Relaxed structures from a DFT study of the reaction PH2* → PH* + H* (decomposition of an adsorbed fragment; the group's H moves to a surface Si atom that is two bonds from its site, and its P atom bonds to a surface Si atom that is two bonds from its site) at the two atoms of one dimer (Si-PH2 and Si-H) on otherwise clean Si(001)-2×1, strained by −1.5% in its plane

They can include metastable forms and reference structures, such as a clean host or a free molecule. Learned potentials proposed many of the starting structures, and made any amorphous part.

A slab (H35PSi112), relaxed in r2SCAN+rVV10 with the first 64 atoms held:
148
Lattice="15.1441 0 0 0 15.1441 0 0 0 25" pbc="T T F"
H 1.893 0.771 6
H 5.679 0.771 6
H 9.465 0.771 6
H 13.251 0.771 6
H 1.893 3.015 6
H 5.679 3.015 6
H 9.465 3.015 6
H 13.251 3.015 6
H 1.893 4.557 6
H 5.679 4.557 6
H 9.465 4.557 6
H 13.251 4.557 6
H 1.893 6.801 6
H 5.679 6.801 6
H 9.465 6.801 6
H 13.251 6.801 6
H 1.893 8.343 6
H 5.679 8.343 6
H 9.465 8.343 6
H 13.251 8.343 6
H 1.893 10.587 6
H 5.679 10.587 6
H 9.465 10.587 6
H 13.251 10.587 6
H 1.893 12.129 6
H 5.679 12.129 6
H 9.465 12.129 6
H 13.251 12.129 6
H 1.893 14.373 6
H 5.679 14.373 6
H 9.465 14.373 6
H 13.251 14.373 6
Si 1.893 1.893 6.98
Si 5.679 1.893 6.98
Si 9.465 1.893 6.98
Si 13.251 1.893 6.98
Si 1.893 5.679 6.98
Si 5.679 5.679 6.98
Si 9.465 5.679 6.98
Si 13.251 5.679 6.98
Si 1.893 9.465 6.98
Si 5.679 9.465 6.98
Si 9.465 9.465 6.98
Si 13.251 9.465 6.98
Si 1.893 13.251 6.98
Si 5.679 13.251 6.98
Si 9.465 13.251 6.98
Si 13.251 13.251 6.98
Si 0 1.893 8.354
Si 3.786 1.893 8.354
Si 7.572 1.893 8.354
Si 11.358 1.893 8.354
Si 0 5.679 8.354
Si 3.786 5.679 8.354
Si 7.572 5.679 8.354
Si 11.358 5.679 8.354
Si 0 9.465 8.354
Si 3.786 9.465 8.354
Si 7.572 9.465 8.354
Si 11.358 9.465 8.354
Si 0 13.251 8.354
Si 3.786 13.251 8.354
Si 7.572 13.251 8.354
Si 11.358 13.251 8.354
Si 3.845 0.003 9.733
Si 7.552 0.003 9.737
Si 15.107 0.001 9.733
Si 3.8 3.778 9.715
Si 7.519 3.784 9.716
Si 11.409 3.768 9.703
Si 15.094 3.782 9.721
Si 3.84 7.581 9.711
Si 7.552 7.577 9.714
Si 11.445 7.588 9.702
Si 15.136 7.575 9.723
Si 11.348 11.349 9.749
Si 3.81 11.354 9.737
Si 7.514 11.354 9.741
Si 15.075 11.359 9.727
Si 11.387 0.009 9.753
Si 9.472 3.736 10.949
Si 9.513 7.618 10.946
Si 1.874 3.785 11.004
Si 1.925 7.574 11.004
Si 1.862 11.359 11.003
Si 1.907 15.142 11
Si 9.457 0.027 11.069
Si 9.416 11.323 11.071
Si 5.708 0.005 11.209
Si 13.256 0.006 11.213
Si 5.648 3.766 11.165
Si 13.244 3.77 11.185
Si 5.691 7.602 11.164
Si 13.29 7.578 11.183
Si 5.66 11.347 11.22
Si 13.213 11.362 11.197
Si 9.614 5.678 12.142
Si 1.879 1.89 12.345
Si 1.926 5.679 12.349
Si 1.885 9.466 12.349
Si 1.883 13.252 12.349
Si 9.433 1.941 12.43
Si 9.391 9.405 12.428
Si 9.442 13.247 12.38
Si 5.651 5.684 12.512
Si 5.675 1.907 12.635
Si 13.221 1.899 12.643
Si 13.307 5.675 12.575
Si 13.251 9.465 12.612
Si 13.234 13.25 12.63
Si 5.672 13.253 12.627
Si 5.693 9.45 12.655
Si 7.77 5.695 13.466
Si 11.294 5.674 13.771
Si 3.674 1.779 13.883
Si 11.217 1.865 13.933
Si 0.086 2.009 13.894
Si 0.127 5.567 13.881
Si 3.727 5.795 13.895
Si 3.681 9.354 13.888
Si 11.253 9.405 13.884
Si 0.093 9.58 13.898
Si 0.089 13.14 13.896
Si 7.65 13.149 13.926
Si 3.677 13.369 13.894
Si 11.242 13.356 13.92
Si 7.613 2.043 14.012
Si 7.641 9.421 14.036
Si 0.983 0.004 14.632
Si 2.813 3.794 14.626
Si 0.998 7.575 14.63
Si 2.796 11.36 14.637
Si 8.556 0.015 14.694
Si 10.309 11.369 14.667
Si 10.672 3.842 15.077
Si 8.29 4.105 15.061
Si 8.235 7.308 15.056
Si 10.624 7.49 15.08
Si 3.197 0.005 15.394
Si 10.769 0.025 15.366
Si 0.6 3.791 15.386
Si 3.214 7.576 15.39
Si 8.109 11.33 15.386
Si 0.581 11.361 15.394
H 6.271 5.68 16.279
H 11.211 3.939 16.466
H 11.195 7.444 16.457
P 7.632 5.691 16.715

A slab (H35PSi112), relaxed in r2SCAN+rVV10 with the first 64 atoms held:
148
Lattice="15.1441 0 0 0 15.1441 0 0 0 25" pbc="T T F"
H 1.893 0.771 6
H 5.679 0.771 6
H 9.465 0.771 6
H 13.251 0.771 6
H 1.893 3.015 6
H 5.679 3.015 6
H 9.465 3.015 6
H 13.251 3.015 6
H 1.893 4.557 6
H 5.679 4.557 6
H 9.465 4.557 6
H 13.251 4.557 6
H 1.893 6.801 6
H 5.679 6.801 6
H 9.465 6.801 6
H 13.251 6.801 6
H 1.893 8.343 6
H 5.679 8.343 6
H 9.465 8.343 6
H 13.251 8.343 6
H 1.893 10.587 6
H 5.679 10.587 6
H 9.465 10.587 6
H 13.251 10.587 6
H 1.893 12.129 6
H 5.679 12.129 6
H 9.465 12.129 6
H 13.251 12.129 6
H 1.893 14.373 6
H 5.679 14.373 6
H 9.465 14.373 6
H 13.251 14.373 6
Si 1.893 1.893 6.98
Si 5.679 1.893 6.98
Si 9.465 1.893 6.98
Si 13.251 1.893 6.98
Si 1.893 5.679 6.98
Si 5.679 5.679 6.98
Si 9.465 5.679 6.98
Si 13.251 5.679 6.98
Si 1.893 9.465 6.98
Si 5.679 9.465 6.98
Si 9.465 9.465 6.98
Si 13.251 9.465 6.98
Si 1.893 13.251 6.98
Si 5.679 13.251 6.98
Si 9.465 13.251 6.98
Si 13.251 13.251 6.98
Si 0 1.893 8.354
Si 3.786 1.893 8.354
Si 7.572 1.893 8.354
Si 11.358 1.893 8.354
Si 0 5.679 8.354
Si 3.786 5.679 8.354
Si 7.572 5.679 8.354
Si 11.358 5.679 8.354
Si 0 9.465 8.354
Si 3.786 9.465 8.354
Si 7.572 9.465 8.354
Si 11.358 9.465 8.354
Si 0 13.251 8.354
Si 3.786 13.251 8.354
Si 7.572 13.251 8.354
Si 11.358 13.251 8.354
Si 3.845 0.006 9.729
Si 15.107 0.005 9.731
Si 3.8 3.778 9.72
Si 7.519 3.784 9.718
Si 11.407 3.767 9.706
Si 15.092 3.783 9.721
Si 3.835 7.579 9.707
Si 7.55 7.58 9.715
Si 11.437 7.592 9.708
Si 15.132 7.571 9.722
Si 11.357 11.348 9.74
Si 3.811 11.354 9.732
Si 7.514 11.355 9.735
Si 15.082 11.359 9.72
Si 7.563 15.14 9.75
Si 11.38 0.007 9.762
Si 1.908 0.006 10.997
Si 9.47 3.73 10.952
Si 1.87 3.787 11.007
Si 1.922 7.569 11.001
Si 9.505 7.598 10.959
Si 1.866 11.359 10.998
Si 9.465 0.024 11.111
Si 9.423 11.314 11.053
Si 5.705 0.025 11.202
Si 13.258 0.033 11.211
Si 5.65 3.767 11.17
Si 13.245 3.779 11.187
Si 5.684 7.586 11.155
Si 13.287 7.555 11.182
Si 5.661 11.346 11.212
Si 13.221 11.361 11.184
Si 9.642 5.663 12.161
Si 1.881 9.466 12.34
Si 1.884 13.255 12.337
Si 1.881 1.892 12.352
Si 1.924 5.681 12.356
Si 9.382 9.414 12.418
Si 9.444 13.203 12.404
Si 9.447 1.949 12.462
Si 5.665 5.681 12.523
Si 13.272 5.669 12.6
Si 5.664 9.438 12.632
Si 13.272 9.454 12.58
Si 5.636 13.266 12.598
Si 13.27 13.261 12.596
Si 5.694 1.915 12.651
Si 13.207 1.919 12.656
Si 7.789 5.674 13.466
Si 11.275 5.559 13.828
Si 11.277 9.365 13.835
Si 3.682 1.783 13.883
Si 0.081 2.022 13.895
Si 0.113 5.562 13.88
Si 3.732 5.794 13.894
Si 3.668 9.347 13.887
Si 0.095 9.573 13.889
Si 0.101 13.149 13.886
Si 7.604 13.244 13.891
Si 3.664 13.375 13.893
Si 11.311 13.379 13.913
Si 11.22 2.031 13.968
Si 7.629 2.112 14.044
Si 7.604 9.335 14.003
Si 0.977 0.019 14.632
Si 2.816 3.795 14.628
Si 0.992 7.564 14.627
Si 2.786 11.359 14.624
Si 8.547 0.076 14.703
Si 10.534 11.368 14.677
Si 8.431 4.135 15.088
Si 8.262 7.279 15.06
Si 10.652 7.456 15.062
Si 8.194 11.332 15.12
Si 10.772 0.083 15.253
Si 3.193 0.012 15.394
Si 0.602 3.797 15.39
Si 10.819 3.875 15.414
Si 3.21 7.571 15.391
Si 0.571 11.362 15.382
H 6.278 5.673 16.197
H 11.21 7.487 16.445
H 7.885 11.38 16.577
P 7.614 5.7 16.71

A slab (H35PSi112), relaxed in r2SCAN+rVV10 with the first 64 atoms held:
148
Lattice="15.1441 0 0 0 15.1441 0 0 0 25" pbc="T T F"
H 1.893 0.771 6
H 5.679 0.771 6
H 9.465 0.771 6
H 13.251 0.771 6
H 1.893 3.015 6
H 5.679 3.015 6
H 9.465 3.015 6
H 13.251 3.015 6
H 1.893 4.557 6
H 5.679 4.557 6
H 9.465 4.557 6
H 13.251 4.557 6
H 1.893 6.801 6
H 5.679 6.801 6
H 9.465 6.801 6
H 13.251 6.801 6
H 1.893 8.343 6
H 5.679 8.343 6
H 9.465 8.343 6
H 13.251 8.343 6
H 1.893 10.587 6
H 5.679 10.587 6
H 9.465 10.587 6
H 13.251 10.587 6
H 1.893 12.129 6
H 5.679 12.129 6
H 9.465 12.129 6
H 13.251 12.129 6
H 1.893 14.373 6
H 5.679 14.373 6
H 9.465 14.373 6
H 13.251 14.373 6
Si 1.893 1.893 6.98
Si 5.679 1.893 6.98
Si 9.465 1.893 6.98
Si 13.251 1.893 6.98
Si 1.893 5.679 6.98
Si 5.679 5.679 6.98
Si 9.465 5.679 6.98
Si 13.251 5.679 6.98
Si 1.893 9.465 6.98
Si 5.679 9.465 6.98
Si 9.465 9.465 6.98
Si 13.251 9.465 6.98
Si 1.893 13.251 6.98
Si 5.679 13.251 6.98
Si 9.465 13.251 6.98
Si 13.251 13.251 6.98
Si 0 1.893 8.354
Si 3.786 1.893 8.354
Si 7.572 1.893 8.354
Si 11.358 1.893 8.354
Si 0 5.679 8.354
Si 3.786 5.679 8.354
Si 7.572 5.679 8.354
Si 11.358 5.679 8.354
Si 0 9.465 8.354
Si 3.786 9.465 8.354
Si 7.572 9.465 8.354
Si 11.358 9.465 8.354
Si 0 13.251 8.354
Si 3.786 13.251 8.354
Si 7.572 13.251 8.354
Si 11.358 13.251 8.354
Si 3.843 0.003 9.731
Si 7.55 0.001 9.743
Si 15.101 0.003 9.731
Si 3.81 3.779 9.713
Si 7.541 3.777 9.73
Si 11.424 3.768 9.698
Si 15.108 3.784 9.715
Si 3.831 7.58 9.706
Si 7.547 7.578 9.711
Si 11.44 7.59 9.704
Si 15.127 7.574 9.726
Si 3.808 11.354 9.734
Si 7.515 11.356 9.739
Si 15.079 11.355 9.719
Si 11.364 0.008 9.763
Si 11.346 11.354 9.751
Si 9.504 7.628 10.943
Si 1.903 0 10.996
Si 9.509 3.728 10.967
Si 1.884 3.788 11.002
Si 1.92 7.573 11.003
Si 1.86 11.356 10.999
Si 9.438 0.027 11.105
Si 5.681 7.592 11.15
Si 9.409 11.331 11.076
Si 5.702 0.01 11.21
Si 13.245 0.013 11.208
Si 5.656 3.768 11.163
Si 13.263 3.788 11.171
Si 13.282 7.578 11.19
Si 5.658 11.344 11.213
Si 13.223 11.346 11.182
Si 9.622 5.685 12.13
Si 1.89 1.892 12.341
Si 1.878 9.466 12.348
Si 1.876 13.252 12.34
Si 1.925 5.68 12.35
Si 9.41 9.42 12.422
Si 9.432 13.245 12.422
Si 9.424 1.932 12.482
Si 5.657 5.685 12.511
Si 5.676 1.915 12.638
Si 13.261 1.92 12.62
Si 13.291 5.675 12.584
Si 5.676 9.439 12.632
Si 13.233 9.463 12.618
Si 5.642 13.248 12.617
Si 13.262 13.241 12.595
Si 7.779 5.676 13.454
Si 11.276 5.646 13.778
Si 3.677 1.78 13.883
Si 0.105 2.022 13.893
Si 0.12 5.566 13.877
Si 3.731 5.794 13.891
Si 3.676 9.347 13.886
Si 11.23 9.445 13.886
Si 0.082 9.576 13.892
Si 0.09 13.136 13.891
Si 11.285 13.173 13.87
Si 3.659 13.365 13.888
Si 11.306 2.044 13.955
Si 7.604 2.083 14.016
Si 7.624 9.346 13.983
Si 7.587 13.184 13.953
Si 0.974 0.005 14.626
Si 2.814 3.795 14.624
Si 0.992 7.574 14.626
Si 2.787 11.352 14.631
Si 10.549 0.035 14.74
Si 8.277 0.036 14.907
Si 8.265 7.281 15.042
Si 8.313 4.115 15.077
Si 10.653 7.498 15.059
Si 10.619 11.325 15.144
Si 10.707 3.909 15.232
Si 8.213 11.287 15.158
Si 3.188 0.003 15.388
Si 0.601 3.8 15.392
Si 3.209 7.571 15.387
Si 0.573 11.355 15.388
H 6.261 5.702 16.234
H 11.204 7.442 16.445
H 11.203 11.332 16.515
P 7.611 5.709 16.706

A slab (H35PSi112), relaxed in r2SCAN+rVV10 with the first 64 atoms held:
148
Lattice="15.1441 0 0 0 15.1441 0 0 0 25" pbc="T T F"
H 1.893 0.771 6
H 5.679 0.771 6
H 9.465 0.771 6
H 13.251 0.771 6
H 1.893 3.015 6
H 5.679 3.015 6
H 9.465 3.015 6
H 13.251 3.015 6
H 1.893 4.557 6
H 5.679 4.557 6
H 9.465 4.557 6
H 13.251 4.557 6
H 1.893 6.801 6
H 5.679 6.801 6
H 9.465 6.801 6
H 13.251 6.801 6
H 1.893 8.343 6
H 5.679 8.343 6
H 9.465 8.343 6
H 13.251 8.343 6
H 1.893 10.587 6
H 5.679 10.587 6
H 9.465 10.587 6
H 13.251 10.587 6
H 1.893 12.129 6
H 5.679 12.129 6
H 9.465 12.129 6
H 13.251 12.129 6
H 1.893 14.373 6
H 5.679 14.373 6
H 9.465 14.373 6
H 13.251 14.373 6
Si 1.893 1.893 6.98
Si 5.679 1.893 6.98
Si 9.465 1.893 6.98
Si 13.251 1.893 6.98
Si 1.893 5.679 6.98
Si 5.679 5.679 6.98
Si 9.465 5.679 6.98
Si 13.251 5.679 6.98
Si 1.893 9.465 6.98
Si 5.679 9.465 6.98
Si 9.465 9.465 6.98
Si 13.251 9.465 6.98
Si 1.893 13.251 6.98
Si 5.679 13.251 6.98
Si 9.465 13.251 6.98
Si 13.251 13.251 6.98
Si 0 1.893 8.354
Si 3.786 1.893 8.354
Si 7.572 1.893 8.354
Si 11.358 1.893 8.354
Si 0 5.679 8.354
Si 3.786 5.679 8.354
Si 7.572 5.679 8.354
Si 11.358 5.679 8.354
Si 0 9.465 8.354
Si 3.786 9.465 8.354
Si 7.572 9.465 8.354
Si 11.358 9.465 8.354
Si 0 13.251 8.354
Si 3.786 13.251 8.354
Si 7.572 13.251 8.354
Si 11.358 13.251 8.354
Si 3.843 0.004 9.73
Si 7.556 0.004 9.741
Si 15.105 0.001 9.731
Si 3.805 3.778 9.717
Si 7.524 3.783 9.719
Si 11.411 3.768 9.702
Si 15.097 3.782 9.719
Si 3.834 7.581 9.708
Si 7.551 7.578 9.714
Si 11.434 7.59 9.709
Si 15.13 7.574 9.721
Si 11.354 11.349 9.746
Si 3.809 11.354 9.737
Si 7.517 11.353 9.737
Si 15.075 11.358 9.726
Si 11.381 0.009 9.758
Si 1.907 -0.001 10.998
Si 9.479 3.738 10.954
Si 1.877 3.785 11.004
Si 1.921 7.573 11.001
Si 9.501 7.63 10.961
Si 1.86 11.36 11.002
Si 9.454 0.025 11.088
Si 9.42 11.324 11.061
Si 5.705 0.011 11.201
Si 13.256 0.003 11.211
Si 5.653 3.765 11.169
Si 13.247 3.77 11.182
Si 5.685 7.595 11.154
Si 13.286 7.58 11.182
Si 5.664 11.346 11.213
Si 13.217 11.359 11.198
Si 9.616 5.681 12.143
Si 1.884 1.89 12.345
Si 1.927 5.68 12.348
Si 1.88 9.465 12.346
Si 1.881 13.253 12.348
Si 9.44 1.951 12.448
Si 9.413 9.427 12.437
Si 9.475 13.232 12.378
Si 5.652 5.687 12.513
Si 5.681 1.904 12.641
Si 13.233 1.899 12.637
Si 13.31 5.673 12.569
Si 5.677 9.443 12.64
Si 13.241 9.46 12.614
Si 13.231 13.249 12.628
Si 5.657 13.257 12.61
Si 7.771 5.689 13.466
Si 11.304 5.672 13.768
Si 3.677 1.777 13.884
Si 11.243 1.86 13.942
Si 0.092 2.009 13.893
Si 0.127 5.565 13.879
Si 3.727 5.796 13.894
Si 3.675 9.349 13.886
Si 11.244 9.442 13.889
Si 0.086 9.576 13.892
Si 0.085 13.141 13.891
Si 7.644 13.209 13.883
Si 11.239 13.288 13.909
Si 3.674 13.37 13.893
Si 7.619 2.047 14.027
Si 7.621 9.351 14.013
Si 0.978 0.001 14.635
Si 2.814 3.793 14.622
Si 0.996 7.575 14.628
Si 2.792 11.358 14.63
Si 8.597 0.034 14.695
Si 10.666 3.84 15.039
Si 8.295 4.105 15.067
Si 8.276 7.283 15.061
Si 10.665 7.501 15.07
Si 8.299 11.32 15.099
Si 10.693 11.354 15.121
Si 10.806 15.136 15.322
Si 3.196 0.004 15.395
Si 0.601 3.792 15.386
Si 3.213 7.574 15.392
Si 0.579 11.359 15.384
H 6.288 5.69 16.28
H 11.221 7.436 16.453
H 11.23 11.34 16.512
P 7.647 5.69 16.723

A slab (H35PSi112), relaxed in r2SCAN+rVV10 with the first 64 atoms held:
148
Lattice="15.1441 0 0 0 15.1441 0 0 0 25" pbc="T T F"
H 1.893 0.771 6
H 5.679 0.771 6
H 9.465 0.771 6
H 13.251 0.771 6
H 1.893 3.015 6
H 5.679 3.015 6
H 9.465 3.015 6
H 13.251 3.015 6
H 1.893 4.557 6
H 5.679 4.557 6
H 9.465 4.557 6
H 13.251 4.557 6
H 1.893 6.801 6
H 5.679 6.801 6
H 9.465 6.801 6
H 13.251 6.801 6
H 1.893 8.343 6
H 5.679 8.343 6
H 9.465 8.343 6
H 13.251 8.343 6
H 1.893 10.587 6
H 5.679 10.587 6
H 9.465 10.587 6
H 13.251 10.587 6
H 1.893 12.129 6
H 5.679 12.129 6
H 9.465 12.129 6
H 13.251 12.129 6
H 1.893 14.373 6
H 5.679 14.373 6
H 9.465 14.373 6
H 13.251 14.373 6
Si 1.893 1.893 6.98
Si 5.679 1.893 6.98
Si 9.465 1.893 6.98
Si 13.251 1.893 6.98
Si 1.893 5.679 6.98
Si 5.679 5.679 6.98
Si 9.465 5.679 6.98
Si 13.251 5.679 6.98
Si 1.893 9.465 6.98
Si 5.679 9.465 6.98
Si 9.465 9.465 6.98
Si 13.251 9.465 6.98
Si 1.893 13.251 6.98
Si 5.679 13.251 6.98
Si 9.465 13.251 6.98
Si 13.251 13.251 6.98
Si 0 1.893 8.354
Si 3.786 1.893 8.354
Si 7.572 1.893 8.354
Si 11.358 1.893 8.354
Si 0 5.679 8.354
Si 3.786 5.679 8.354
Si 7.572 5.679 8.354
Si 11.358 5.679 8.354
Si 0 9.465 8.354
Si 3.786 9.465 8.354
Si 7.572 9.465 8.354
Si 11.358 9.465 8.354
Si 0 13.251 8.354
Si 3.786 13.251 8.354
Si 7.572 13.251 8.354
Si 11.358 13.251 8.354
Si 15.107 -0.001 9.733
Si 3.811 3.789 9.739
Si 7.514 3.791 9.742
Si 11.347 3.795 9.748
Si 15.074 3.786 9.727
Si 3.842 7.562 9.712
Si 7.552 7.567 9.715
Si 11.444 7.556 9.703
Si 15.136 7.57 9.723
Si 3.801 11.366 9.716
Si 7.519 11.361 9.716
Si 11.409 11.376 9.703
Si 15.093 11.362 9.721
Si 3.846 15.142 9.733
Si 7.551 15.141 9.738
Si 11.385 15.134 9.753
Si 9.513 7.525 10.947
Si 9.473 11.409 10.949
Si 1.908 0.002 11
Si 1.861 3.785 11.001
Si 1.927 7.57 11.004
Si 1.873 11.359 11.004
Si 9.416 3.82 11.071
Si 9.456 15.117 11.07
Si 5.661 3.797 11.222
Si 13.211 3.782 11.196
Si 5.692 7.541 11.165
Si 13.29 7.567 11.182
Si 5.649 11.378 11.166
Si 13.243 11.374 11.185
Si 5.708 15.141 11.211
Si 13.255 15.137 11.212
Si 9.614 9.467 12.142
Si 1.881 1.892 12.349
Si 1.883 5.677 12.348
Si 1.927 9.465 12.349
Si 1.879 13.254 12.346
Si 9.441 1.897 12.382
Si 9.39 5.737 12.429
Si 9.433 13.203 12.43
Si 5.653 9.46 12.512
Si 5.673 1.892 12.631
Si 13.231 1.894 12.627
Si 13.25 5.68 12.61
Si 13.306 9.469 12.575
Si 5.675 13.239 12.636
Si 13.219 13.244 12.643
Si 5.693 5.694 12.659
Si 7.771 9.449 13.467
Si 11.293 9.472 13.771
Si 3.675 1.78 13.894
Si 11.241 1.787 13.92
Si 0.084 2 13.893
Si 7.653 1.995 13.93
Si 0.09 5.563 13.897
Si 11.253 5.741 13.883
Si 3.679 5.792 13.889
Si 3.728 9.351 13.894
Si 0.126 9.575 13.879
Si 0.085 13.131 13.893
Si 11.216 13.281 13.935
Si 3.674 13.369 13.884
Si 7.644 5.72 14.038
Si 7.615 13.102 14.011
Si 2.786 3.787 14.634
Si 0.996 7.567 14.629
Si 2.811 11.353 14.623
Si 0.977 15.137 14.632
Si 10.317 3.776 14.672
Si 8.556 15.13 14.699
Si 10.624 7.656 15.08
Si 8.236 7.835 15.056
Si 8.289 11.04 15.062
Si 10.672 11.303 15.078
Si 3.193 -0.001 15.393
Si 0.571 3.78 15.392
Si 8.117 3.814 15.393
Si 3.213 7.571 15.389
Si 0.598 11.35 15.385
Si 10.772 15.12 15.37
H 6.27 9.462 16.278
H 11.197 7.701 16.456
H 11.21 11.207 16.467
P 7.631 9.451 16.715

A slab (H35PSi112), relaxed in r2SCAN+rVV10 with the first 64 atoms held:
148
Lattice="15.1441 0 0 0 15.1441 0 0 0 25" pbc="T T F"
H 1.893 0.771 6
H 5.679 0.771 6
H 9.465 0.771 6
H 13.251 0.771 6
H 1.893 3.015 6
H 5.679 3.015 6
H 9.465 3.015 6
H 13.251 3.015 6
H 1.893 4.557 6
H 5.679 4.557 6
H 9.465 4.557 6
H 13.251 4.557 6
H 1.893 6.801 6
H 5.679 6.801 6
H 9.465 6.801 6
H 13.251 6.801 6
H 1.893 8.343 6
H 5.679 8.343 6
H 9.465 8.343 6
H 13.251 8.343 6
H 1.893 10.587 6
H 5.679 10.587 6
H 9.465 10.587 6
H 13.251 10.587 6
H 1.893 12.129 6
H 5.679 12.129 6
H 9.465 12.129 6
H 13.251 12.129 6
H 1.893 14.373 6
H 5.679 14.373 6
H 9.465 14.373 6
H 13.251 14.373 6
Si 1.893 1.893 6.98
Si 5.679 1.893 6.98
Si 9.465 1.893 6.98
Si 13.251 1.893 6.98
Si 1.893 5.679 6.98
Si 5.679 5.679 6.98
Si 9.465 5.679 6.98
Si 13.251 5.679 6.98
Si 1.893 9.465 6.98
Si 5.679 9.465 6.98
Si 9.465 9.465 6.98
Si 13.251 9.465 6.98
Si 1.893 13.251 6.98
Si 5.679 13.251 6.98
Si 9.465 13.251 6.98
Si 13.251 13.251 6.98
Si 0 1.893 8.354
Si 3.786 1.893 8.354
Si 7.572 1.893 8.354
Si 11.358 1.893 8.354
Si 0 5.679 8.354
Si 3.786 5.679 8.354
Si 7.572 5.679 8.354
Si 11.358 5.679 8.354
Si 0 9.465 8.354
Si 3.786 9.465 8.354
Si 7.572 9.465 8.354
Si 11.358 9.465 8.354
Si 0 13.251 8.354
Si 3.786 13.251 8.354
Si 7.572 13.251 8.354
Si 11.358 13.251 8.354
Si 15.108 -0.001 9.732
Si 3.811 3.789 9.738
Si 7.514 3.791 9.742
Si 11.347 3.795 9.748
Si 15.075 3.785 9.726
Si 3.84 7.562 9.711
Si 7.552 7.568 9.715
Si 11.443 7.557 9.704
Si 15.137 7.57 9.723
Si 3.799 11.366 9.714
Si 7.519 11.36 9.717
Si 11.408 11.375 9.703
Si 15.094 11.362 9.721
Si 3.846 15.142 9.733
Si 7.552 15.141 9.738
Si 11.386 15.134 9.753
Si 1.908 0.001 11
Si 1.862 3.784 11
Si 9.513 7.528 10.951
Si 1.926 7.571 11.005
Si 1.874 11.357 11.005
Si 9.473 11.407 10.953
Si 9.416 3.822 11.072
Si 9.457 15.117 11.07
Si 5.661 3.797 11.222
Si 13.212 3.781 11.195
Si 5.69 7.541 11.163
Si 13.291 7.566 11.182
Si 5.647 11.38 11.164
Si 13.244 11.374 11.184
Si 5.708 15.141 11.21
Si 13.257 15.137 11.211
Si 9.617 9.467 12.154
Si 1.882 1.892 12.348
Si 1.884 5.676 12.348
Si 1.88 13.253 12.345
Si 9.441 1.897 12.382
Si 9.389 5.738 12.431
Si 1.931 9.464 12.352
Si 9.433 13.204 12.432
Si 5.647 9.46 12.508
Si 5.673 1.893 12.63
Si 13.232 1.893 12.627
Si 13.253 5.678 12.608
Si 13.312 9.469 12.573
Si 5.675 13.239 12.635
Si 13.223 13.245 12.641
Si 5.691 5.694 12.658
Si 7.763 9.451 13.464
Si 11.302 9.472 13.776
Si 3.675 1.781 13.893
Si 11.242 1.786 13.919
Si 0.085 2 13.892
Si 7.652 1.995 13.93
Si 0.092 5.561 13.896
Si 11.257 5.738 13.881
Si 3.678 5.792 13.89
Si 3.731 9.351 13.9
Si 0.129 9.575 13.879
Si 0.087 13.131 13.893
Si 11.221 13.285 13.933
Si 3.675 13.368 13.884
Si 7.64 5.725 14.038
Si 7.614 13.1 14.011
Si 2.786 3.788 14.634
Si 1 7.566 14.626
Si 2.815 11.352 14.627
Si 0.979 15.137 14.631
Si 10.319 3.774 14.671
Si 8.556 15.129 14.697
Si 10.636 7.653 15.082
Si 8.247 7.834 15.057
Si 8.306 11.044 15.064
Si 10.689 11.307 15.078
Si 3.194 -0.001 15.392
Si 0.571 3.779 15.393
Si 8.118 3.816 15.39
Si 3.214 7.57 15.392
Si 0.6 11.35 15.387
Si 10.771 15.121 15.371
H 11.202 7.695 16.461
P 7.375 9.461 16.502
H 11.22 11.215 16.47
H 8.23 9.455 17.64
